Relaxed structures: Cm InGa3N4(010) [wurtzite (11-20)] on F-43m AlP(100)

1 cell of InGa3N4(010) on 4 of AlP(100), with [001] along [001]; the film is strained by +2.5% and −3.8% in the plane and +0.9% along its normal. The learned potential PET-MAD placed the film on the substrate, for up to three pairs of terminations. DFT then relaxed up to 6 Å on each side of the interface, with the rest of the substrate held and the rest of the film rigid, and the same atoms of each slab alone.

The strained slab of Cm InGa3N4(010) [wurtzite (11-20)] alone (42 Ga, 14 In and 56 N atoms), relaxed in r2SCAN+rVV10:
112
Lattice="3.8633 3.8633 0 -7.7267 7.7267 0 0 0 35.84" pbc="T T F"
N -3.386 9.72 7.046
In -2.804 3.868 7.171
N 0.373 5.779 7.211
N -4.153 5.402 7.265
N -0.229 1.303 7.387
Ga 1.835 4.708 7.542
Ga -6.771 7.603 7.454
Ga -1.998 8.588 7.506
In -4.649 9.624 8.746
N -1.411 3.955 8.764
Ga -0.719 5.747 8.813
Ga -0.092 2.52 8.884
N 1.597 3.417 8.938
Ga -3.967 6.438 8.864
N -2.153 7.2 8.881
N -5.479 7.711 8.881
N -0.249 1.39 10.546
In -2.67 3.881 10.476
N -4.183 5.393 10.534
N 0.3 5.824 10.509
Ga -6.556 7.657 10.528
Ga -2.021 8.321 10.547
N -3.372 9.723 10.464
Ga 1.777 4.515 10.556
Ga -0.095 2.498 12.156
N 1.595 3.459 12.157
N -1.402 3.941 12.156
Ga -0.749 5.743 12.156
Ga -4.029 6.442 12.156
N -2.179 7.177 12.157
N -5.497 7.758 12.156
In -4.62 9.673 12.157
N -0.247 1.382 13.803
In -2.688 3.878 13.803
Ga 1.766 4.511 13.803
N -4.2 5.391 13.804
N 0.298 5.827 13.803
Ga -6.544 7.674 13.803
Ga -2.026 8.293 13.803
N -3.334 9.736 13.803
Ga -0.095 2.498 15.45
N -1.402 3.941 15.45
Ga -0.749 5.743 15.45
Ga -4.029 6.442 15.45
N -5.497 7.758 15.45
In -4.62 9.673 15.45
N 1.595 3.459 15.45
N -2.179 7.177 15.45
N -0.247 1.382 17.097
In -2.688 3.878 17.097
Ga 1.766 4.511 17.097
N -4.2 5.391 17.097
N 0.298 5.827 17.096
Ga -6.544 7.674 17.096
Ga -2.026 8.293 17.097
N -3.334 9.736 17.096
Ga -0.095 2.498 18.743
N 1.595 3.459 18.744
N -1.402 3.941 18.743
Ga -0.749 5.743 18.743
Ga -4.029 6.442 18.743
N -2.179 7.177 18.744
N -5.497 7.758 18.743
In -4.62 9.673 18.744
N -0.247 1.382 20.39
In -2.688 3.878 20.39
Ga 1.766 4.511 20.39
N -4.2 5.391 20.39
N 0.298 5.827 20.39
Ga -6.544 7.674 20.39
Ga -2.026 8.293 20.39
N -3.334 9.736 20.39
Ga -0.095 2.498 22.037
N 1.595 3.459 22.037
N -1.402 3.941 22.037
Ga -0.749 5.743 22.037
Ga -4.029 6.442 22.037
N -2.179 7.177 22.037
N -5.497 7.758 22.037
In -4.62 9.673 22.037
N -0.247 1.382 23.684
In -2.688 3.878 23.684
Ga 1.766 4.511 23.684
N -4.2 5.391 23.684
N 0.298 5.827 23.683
Ga -6.544 7.674 23.683
Ga -2.026 8.293 23.683
N -3.334 9.736 23.683
Ga -0.09 2.525 25.293
N 1.611 3.464 25.313
Ga -0.763 5.729 25.309
Ga -4.018 6.448 25.283
N -2.182 7.184 25.297
N -5.497 7.754 25.335
N -1.44 3.931 25.375
In -4.604 9.675 25.356
N -4.198 5.351 26.903
N -0.22 1.409 26.968
Ga 1.826 4.509 26.981
N 0.311 5.78 26.96
Ga -6.511 7.674 27.03
Ga -2.022 8.31 26.954
In -2.715 3.828 27.091
N -3.342 9.747 27.067
Ga -0.064 2.793 28.341
Ga -3.955 6.631 28.305
Ga -0.976 5.667 28.383
N -2.157 7.097 28.457
N 1.647 3.473 28.587
N -5.425 7.694 28.642
In -4.749 9.652 28.644
N -1.457 3.921 28.792

The interface (28 Al, 42 Ga, 14 In, 56 N and 28 P atoms), relaxed in r2SCAN+rVV10:
168
Lattice="3.8633 3.8633 0 -7.7267 7.7267 0 0 0 56" pbc="T T F"
P -1.929 3.85 7.253
P -5.793 7.714 7.253
Al -3.37 3.862 8.944
Al -0.495 3.865 8.948
Al -7.234 7.725 8.944
Al -4.359 7.729 8.948
P 0.002 1.931 10.217
P -3.861 5.794 10.217
P -0.004 5.797 10.219
P -3.867 9.661 10.219
Al 1.932 1.963 11.6
Al -1.931 5.826 11.6
Al 1.933 5.763 11.595
Al -1.93 9.626 11.595
P -1.931 3.861 12.936
P -5.794 7.724 12.936
P 1.931 3.864 12.975
P -1.932 7.727 12.975
Al 0 0 14.317
Al -3.863 3.863 14.317
Al 0 3.863 14.317
Al -3.863 7.727 14.317
P 0 1.932 15.682
P -3.863 5.795 15.682
P 0 5.795 15.682
P -3.863 9.658 15.682
Al -1.932 1.932 17.048
Al 1.932 1.932 17.048
Al -5.795 5.795 17.048
Al -1.932 5.795 17.048
P -1.932 3.863 18.414
P 1.932 3.863 18.414
P -5.795 7.727 18.414
P -1.932 7.727 18.414
Al 0 0 19.78
Al -3.863 3.863 19.78
Al 0 3.863 19.78
Al -3.863 7.727 19.78
P -0.04 1.954 21.142
P -3.798 5.795 21.095
P 0.03 5.771 21.187
P -3.91 9.656 21.166
Al -5.737 5.828 22.389
Al -1.922 5.758 22.522
Al -1.904 1.928 22.596
Al 1.836 1.943 22.554
P -1.816 7.758 23.744
P -5.929 7.666 23.796
P -2.086 3.873 24.024
P 1.922 3.885 23.985
Al -3.868 8.01 24.805
Al -0.12 3.86 25.284
Al -4.046 4.073 25.449
Al -3.966 11.104 25.575
P 0.324 1.734 25.788
N -3.689 9.32 26.096
P -3.769 6.247 26.223
In 1.846 5.363 26.972
N -0.212 4.523 27.068
Ga -2.085 9.124 27.139
N -0.843 7.525 27.221
Ga -1.645 5.788 27.348
Ga -5.664 9.717 27.298
N 2.972 3.601 27.411
In -4.12 7.026 28.709
N -2.071 2.613 28.766
Ga -0.279 3.301 28.754
N -6.079 6.174 28.845
Ga -3.541 3.847 28.871
Ga -7.425 7.626 28.885
N 1.079 1.719 28.959
N -2.611 5.527 28.999
In 1.74 5.15 30.409
N -4.052 8.289 30.382
N 3.18 3.583 30.544
N -0.174 4.255 30.462
Ga -1.503 5.697 30.536
N -0.804 7.55 30.493
Ga -2.247 8.969 30.474
Ga -5.485 9.629 30.508
N 1.138 1.75 32.119
N -2.098 2.526 32.118
Ga -0.296 3.18 32.118
Ga -3.54 3.834 32.119
N -2.58 5.523 32.119
N -6.007 6.158 32.118
In -4.092 7.036 32.119
Ga -7.323 7.626 32.119
N 3.215 3.591 33.766
N -0.212 4.226 33.765
In 1.703 5.104 33.766
Ga -1.528 5.695 33.766
N -0.793 7.545 33.766
N -4.03 8.321 33.765
Ga -2.228 8.975 33.765
Ga -5.472 9.629 33.765
N 1.138 1.75 35.412
N -2.098 2.526 35.412
Ga -0.296 3.18 35.412
Ga -3.54 3.834 35.412
N -2.58 5.523 35.412
N -6.007 6.158 35.412
In -4.092 7.036 35.412
Ga -7.323 7.626 35.412
N 3.215 3.591 37.059
N -0.212 4.226 37.059
In 1.703 5.104 37.059
Ga -1.528 5.695 37.059
N -0.793 7.545 37.059
N -4.03 8.321 37.059
Ga -2.228 8.975 37.059
Ga -5.472 9.629 37.059
N 1.138 1.75 38.706
N -2.098 2.526 38.705
Ga -0.296 3.18 38.705
Ga -3.54 3.834 38.706
N -2.58 5.523 38.706
N -6.007 6.158 38.705
In -4.092 7.036 38.706
Ga -7.323 7.626 38.706
N 3.215 3.591 40.353
N -0.212 4.226 40.352
In 1.703 5.104 40.352
Ga -1.528 5.695 40.352
N -0.793 7.545 40.353
N -4.03 8.321 40.352
Ga -2.228 8.975 40.352
Ga -5.472 9.629 40.352
N 1.138 1.75 41.999
N -2.098 2.526 41.999
Ga -0.296 3.18 41.999
Ga -3.54 3.834 41.999
N -2.58 5.523 41.999
N -6.007 6.158 41.999
In -4.092 7.036 41.999
Ga -7.323 7.626 41.999
N 3.215 3.591 43.646
N -0.212 4.226 43.645
In 1.703 5.104 43.646
Ga -1.528 5.695 43.646
N -0.793 7.545 43.646
N -4.03 8.321 43.646
Ga -2.228 8.975 43.646
Ga -5.472 9.629 43.646
Ga -7.317 7.637 45.245
N 1.145 1.746 45.26
N -2.108 2.488 45.337
Ga -0.31 3.166 45.271
Ga -3.513 3.838 45.255
N -2.574 5.54 45.275
N -6.011 6.158 45.298
In -4.091 7.051 45.319
N 3.176 3.594 46.865
N -0.259 4.239 46.923
Ga -1.53 5.755 46.943
N -0.766 7.572 46.93
Ga -5.455 9.634 46.916
N -4.018 8.313 47.029
Ga -2.228 9.007 46.993
In 1.652 5.077 47.053
Ga -0.372 2.952 48.345
Ga -3.246 3.864 48.304
Ga -7.134 7.7 48.267
N 1.058 1.772 48.419
N -2.566 5.575 48.549
N -6.072 6.231 48.604
In -4.114 6.906 48.606
N -2.118 2.471 48.755
